Relaxed structures: Pnma CaTiO3(010) on Pna21 ZnGeN2(010)

1 cell of CaTiO3(010) on 1 of ZnGeN2(010), with [001] along [001]; the film is strained by −0.1% and −3.4% in the plane and +1.4% along its normal. The learned potential PET-MAD placed the film on the substrate, for up to three pairs of terminations. DFT then relaxed up to 6 Å on each side of the interface, with the rest of the substrate held and the rest of the film rigid, and the same atoms of each slab alone.

The interface (10 Ca, 12 Ge, 24 N, 30 O, 10 Ti and 12 Zn atoms), relaxed in r2SCAN+rVV10:
98
Lattice="5.1819 0 0 0 5.4392 0 0 0 50.4" pbc="T T F"
N 3.163 2.27 6.703
N 0.75 0.405 6.986
Zn 5.032 2.155 7.009
Ge 2.498 0.713 7.149
Zn 2.579 3.211 8.399
N 3.332 5.062 8.357
Ge 0.012 5.018 8.454
N 0.553 3.254 8.56
N 0.553 0.531 9.979
Zn 2.589 0.462 10.118
Ge 5.174 2.307 10.078
N 3.313 2.367 10.156
N 0.731 3.08 11.582
Ge 2.591 3.138 11.678
Zn 0.004 4.986 11.67
N 3.152 4.909 11.774
N 3.152 2.189 13.183
Ge 2.591 0.418 13.279
Zn 0.004 2.267 13.287
N 0.731 0.36 13.374
N 3.322 5.079 14.792
Zn 2.595 3.172 14.88
Ge 0 5.021 14.888
N 0.561 3.25 14.984
N 0.561 0.53 16.393
Zn 2.595 0.453 16.496
Ge 0 2.301 16.489
N 3.322 2.36 16.584
N 0.731 3.08 18.002
Ge 2.591 3.138 18.098
Zn 0.004 4.986 18.09
N 3.152 4.909 18.194
N 3.152 2.189 19.602
Ge 2.59 0.418 19.694
Zn 0.003 2.265 19.694
N 0.731 0.364 19.788
N 3.325 5.074 21.197
Zn 2.589 3.177 21.296
Ge 0.001 5.03 21.305
N 0.554 3.257 21.384
N 0.59 0.557 22.788
Zn 2.606 0.474 22.903
Ge 5.172 2.308 22.883
N 3.32 2.329 23.038
N 0.719 3.1 24.353
Ge 2.556 3.281 24.413
N 3.318 4.929 24.464
Zn 0.136 5.063 24.552
O 1.321 0.603 26.008
O 2.299 3.256 26.249
Ti 0.486 2.499 26.434
Ti 2.989 5.314 26.362
O 4.123 1.3 26.639
O 4.687 3.973 26.782
O 0.911 2.274 28.303
Ca 3.183 2.722 28.328
O 2.675 5.049 28.314
Ca 0.404 5.418 28.315
O 4.142 1.298 29.928
O 4.635 4.014 29.926
Ti 0.504 2.426 30.245
Ti 3.077 5.152 30.223
O 2.046 3.523 30.537
O 1.543 0.809 30.555
Ca 3.025 2.155 32.157
O 0.117 2.518 32.157
Ca 0.56 4.875 32.157
O 3.468 5.237 32.157
O 1.548 0.807 33.782
O 2.034 3.528 33.78
Ti 0.497 2.404 34.087
Ti 3.089 5.122 34.087
O 4.138 1.283 34.391
O 4.626 4.001 34.394
O 0.876 2.291 36.018
Ca 3.15 2.653 36.018
O 2.708 5.011 36.018
Ca 0.433 5.373 36.018
O 4.141 1.281 37.642
O 4.627 4.001 37.643
Ti 0.496 2.406 37.949
Ti 3.087 5.124 37.948
O 1.55 0.807 38.257
O 2.036 3.527 38.255
Ca 3.042 2.149 39.843
Ca 0.547 4.867 39.845
O 0.133 2.505 39.858
O 3.453 5.225 39.858
O 1.507 0.75 41.542
O 2.078 3.47 41.541
Ti 0.495 2.435 41.834
Ti 3.093 5.155 41.832
O 4.101 1.315 42.051
O 4.663 4.032 42.053
Ca 3.043 2.677 43.547
Ca 0.547 5.393 43.545
O 0.784 2.282 43.72
O 2.802 4.999 43.72

The strained slab of Pnma CaTiO3(010) alone (10 Ca, 30 O and 10 Ti atoms), relaxed in r2SCAN+rVV10:
50
Lattice="5.1819 0 0 0 5.4392 0 0 0 30.72" pbc="T T F"
O 1.558 0.819 6.548
O 2.017 3.539 6.547
Ti 0.598 2.503 6.937
Ti 2.979 5.223 6.937
O 4.211 1.177 7.125
O 4.546 3.897 7.125
Ca 0.377 5.37 8.649
Ca 3.2 2.651 8.65
O 0.912 2.326 8.765
O 2.665 5.045 8.765
O 4.134 1.312 10.364
O 4.627 4.032 10.364
Ti 0.486 2.381 10.701
Ti 3.088 5.1 10.701
O 1.552 0.836 11.015
O 2.027 3.555 11.014
Ca 3.021 2.159 12.604
O 0.113 2.522 12.604
Ca 0.556 4.879 12.604
O 3.464 5.241 12.604
O 1.544 0.811 14.229
O 2.03 3.533 14.227
Ti 0.493 2.408 14.534
Ti 3.085 5.127 14.534
O 4.134 1.288 14.839
O 4.622 4.005 14.841
O 0.872 2.296 16.465
Ca 3.146 2.657 16.465
O 2.704 5.015 16.465
Ca 0.429 5.377 16.465
O 4.137 1.285 18.09
O 4.623 4.005 18.09
Ti 0.492 2.41 18.397
Ti 3.083 5.128 18.395
O 1.546 0.811 18.704
O 2.032 3.531 18.702
Ca 3.038 2.154 20.29
O 0.129 2.509 20.305
Ca 0.543 4.872 20.292
O 3.449 5.229 20.306
O 1.502 0.754 21.989
O 2.074 3.474 21.989
Ti 0.491 2.439 22.281
Ti 3.089 5.16 22.279
O 4.096 1.319 22.498
O 4.659 4.036 22.5
Ca 3.039 2.681 23.994
Ca 0.543 5.397 23.992
O 0.78 2.286 24.168
O 2.798 5.003 24.167

The interface (10 Ca, 12 Ge, 24 N, 30 O, 10 Ti and 12 Zn atoms), relaxed in r2SCAN+rVV10:
98
Lattice="5.1819 0 0 0 5.4392 0 0 0 50.4" pbc="T T F"
N 0.705 3.039 6.707
Zn 5.066 4.74 7.026
N 3.161 4.91 6.959
Ge 2.374 3.295 7.115
N 3.169 2.18 8.331
Ge 2.58 0.425 8.436
Zn 5.179 2.222 8.386
N 0.723 0.347 8.541
N 3.314 5.092 9.965
N 0.551 3.241 10.145
Zn 2.585 3.19 10.093
Ge 5.177 5.018 10.072
N 0.561 0.53 11.563
Zn 2.595 0.453 11.667
Ge 0 2.301 11.66
N 3.322 2.36 11.755
N 0.731 3.08 13.173
Ge 2.591 3.138 13.268
Zn 0.004 4.986 13.261
N 3.152 4.909 13.365
N 3.152 2.189 14.773
Ge 2.591 0.418 14.87
Zn 0.004 2.267 14.877
N 0.731 0.36 14.965
N 3.322 5.079 16.383
Zn 2.595 3.172 16.471
Ge 0 5.021 16.478
N 0.561 3.25 16.575
N 0.561 0.53 17.983
Zn 2.595 0.453 18.087
Ge 0 2.301 18.08
N 3.322 2.36 18.175
N 0.731 3.08 19.593
Ge 2.59 3.139 19.685
Zn 5.181 4.982 19.673
N 3.15 4.909 19.781
N 3.155 2.189 21.181
Ge 2.581 0.423 21.28
Zn 0.004 2.254 21.292
N 0.722 0.355 21.37
N 3.307 5.089 22.793
Zn 2.618 3.195 22.881
Ge 5.16 5.002 22.873
N 0.606 3.261 22.999
N 0.5 0.508 24.338
Ge 0.03 2.273 24.445
Zn 2.578 0.506 24.488
N 3.392 2.419 24.516
O 1.1 2.299 25.986
O 2.087 4.795 26.104
Ti 2.856 3.01 26.298
Ti 0.313 0.181 26.455
O 4.493 4.159 26.66
O 4.02 1.401 26.805
O 0.795 0.403 28.283
Ca 0.23 2.711 28.282
O 2.534 3.072 28.285
Ca 3.013 5.435 28.31
O 3.997 1.39 29.919
O 4.48 4.122 29.89
Ti 0.344 0.267 30.235
Ti 2.918 2.982 30.191
O 1.394 1.877 30.528
O 1.891 4.599 30.524
O 5.149 0.171 32.136
Ca 2.876 0.533 32.136
O 3.318 2.89 32.136
Ca 0.411 3.253 32.136
O 1.398 1.881 33.761
O 1.884 4.599 33.759
Ti 0.347 0.285 34.066
Ti 2.939 3.005 34.066
O 3.989 1.405 34.37
O 4.476 4.126 34.372
Ca 3.001 0.035 35.997
O 0.727 0.397 35.997
Ca 0.283 2.754 35.997
O 2.558 3.116 35.997
O 3.992 1.407 37.621
O 4.477 4.127 37.622
Ti 0.347 0.283 37.928
Ti 2.938 3.003 37.927
O 1.4 1.881 38.236
O 1.887 4.601 38.234
O 5.165 0.183 39.836
Ca 2.892 0.539 39.822
O 3.303 2.903 39.837
Ca 0.397 3.26 39.823
O 1.357 1.938 41.521
O 1.929 4.658 41.52
Ti 0.345 0.253 41.813
Ti 2.943 2.972 41.811
O 3.951 1.373 42.03
O 4.514 4.095 42.031
Ca 2.893 0.011 43.525
Ca 0.398 2.735 43.524
O 0.634 0.406 43.699
O 2.652 3.129 43.699

The interface (10 Ca, 12 Ge, 24 N, 30 O, 10 Ti and 12 Zn atoms), relaxed in r2SCAN+rVV10:
98
Lattice="5.1819 0 0 0 5.4392 0 0 0 50.4" pbc="T T F"
N 0.705 3.039 6.546
N 3.161 4.91 6.799
Zn 5.066 4.74 6.865
Ge 2.374 3.295 6.955
N 3.169 2.18 8.17
Zn 5.179 2.222 8.226
Ge 2.58 0.425 8.275
N 0.723 0.347 8.381
N 3.314 5.092 9.804
Zn 2.585 3.19 9.933
Ge 5.177 5.018 9.911
N 0.551 3.241 9.985
N 0.561 0.53 11.403
Zn 2.595 0.453 11.507
Ge 0 2.301 11.5
N 3.322 2.36 11.595
N 0.731 3.08 13.013
Ge 2.591 3.138 13.108
Zn 0.004 4.986 13.101
N 3.152 4.909 13.204
N 3.152 2.189 14.613
Ge 2.591 0.418 14.709
Zn 0.004 2.267 14.717
N 0.731 0.36 14.805
N 3.322 5.079 16.223
Zn 2.595 3.172 16.31
Ge 0 5.021 16.318
N 0.561 3.25 16.414
N 0.561 0.53 17.823
Zn 2.595 0.453 17.927
Ge 0 2.301 17.919
N 3.322 2.36 18.015
N 0.731 3.08 19.433
Ge 2.591 3.135 19.524
Zn 0.002 4.984 19.514
N 3.152 4.904 19.615
N 3.156 2.185 21.017
Ge 2.59 0.418 21.111
Zn 0.006 2.271 21.145
N 0.729 0.361 21.211
N 3.32 5.06 22.618
Zn 2.595 3.169 22.734
Ge 5.175 5.028 22.726
N 0.582 3.276 22.884
N 0.551 0.542 24.205
Zn 2.542 0.528 24.222
N 3.307 2.328 24.345
Ge 5.088 2.267 24.29
O 0.423 2.818 26.043
Ca 0.199 5.145 26.333
O 2.637 5.285 26.268
Ca 2.696 2.748 26.426
O 4.413 1.05 27.927
O 3.905 3.787 28.046
Ti 2.816 0.001 28.114
Ti 0.163 2.664 28.228
O 1.79 1.573 28.397
O 1.301 4.238 28.405
Ca 0.282 0.166 30.099
O 5.055 2.54 30.104
Ca 2.747 2.943 30.115
O 3.173 5.3 30.128
O 1.766 1.535 31.729
O 1.28 4.257 31.731
Ti 0.229 2.66 32.036
Ti 2.821 5.38 32.036
O 4.358 1.062 32.343
O 3.87 3.78 32.34
O 2.44 0.052 33.967
Ca 2.882 2.41 33.967
O 0.609 2.772 33.967
Ca 0.165 5.13 33.967
O 4.359 1.063 35.592
O 3.874 3.782 35.591
Ti 0.228 2.658 35.898
Ti 2.82 5.379 35.897
O 1.768 1.537 36.204
O 1.282 4.256 36.206
Ca 0.293 0.189 37.829
O 5.031 2.546 37.829
Ca 2.757 2.908 37.829
O 3.2 5.266 37.829
O 1.762 1.516 39.418
O 1.287 4.236 39.419
Ti 0.223 2.687 39.723
Ti 2.827 5.407 39.721
O 4.362 1.041 40.061
O 3.87 3.761 40.061
O 2.404 0.03 41.658
O 0.648 2.75 41.659
Ca 2.937 2.42 41.771
Ca 0.114 5.139 41.769
O 4.288 1.171 43.304
O 3.95 3.891 43.305
Ti 0.335 2.565 43.485
Ti 2.717 5.285 43.484
O 1.756 1.529 43.877
O 1.3 4.247 43.879

The strained slab of Pnma CaTiO3(010) alone (10 Ca, 30 O and 10 Ti atoms), relaxed in r2SCAN+rVV10:
50
Lattice="5.1819 0 0 0 5.4392 0 0 0 30.72" pbc="T T F"
O 2.533 0.057 6.542
O 0.517 2.777 6.542
Ca 2.775 2.373 6.721
Ca 0.275 5.093 6.721
O 4.403 1.016 8.215
O 3.828 3.736 8.216
Ti 0.226 2.62 8.436
Ti 2.825 5.339 8.435
O 1.813 1.592 8.727
O 1.236 4.311 8.727
Ca 0.283 0.197 10.426
O 5.047 2.556 10.402
Ca 2.767 2.917 10.427
O 3.185 5.276 10.403
O 1.766 1.532 12.016
O 1.28 4.254 12.018
Ti 0.229 2.657 12.323
Ti 2.821 5.377 12.323
O 4.359 1.059 12.63
O 3.871 3.777 12.627
O 2.44 0.049 14.254
Ca 2.883 2.407 14.254
O 0.609 2.769 14.254
Ca 0.165 5.127 14.254
O 4.359 1.06 15.879
O 3.874 3.779 15.878
Ti 0.229 2.655 16.185
Ti 2.82 5.376 16.184
O 1.769 1.534 16.491
O 1.282 4.253 16.493
Ca 0.293 0.186 18.116
O 5.032 2.543 18.116
Ca 2.758 2.905 18.116
O 3.2 5.263 18.116
O 1.763 1.513 19.705
O 1.287 4.233 19.706
Ti 0.223 2.684 20.01
Ti 2.828 5.404 20.008
O 4.362 1.038 20.348
O 3.87 3.758 20.348
O 2.404 0.027 21.945
O 0.648 2.747 21.946
Ca 2.937 2.417 22.058
Ca 0.115 5.136 22.056
O 4.289 1.168 23.591
O 3.95 3.888 23.592
Ti 0.335 2.562 23.772
Ti 2.717 5.282 23.771
O 1.757 1.526 24.164
O 1.301 4.244 24.166
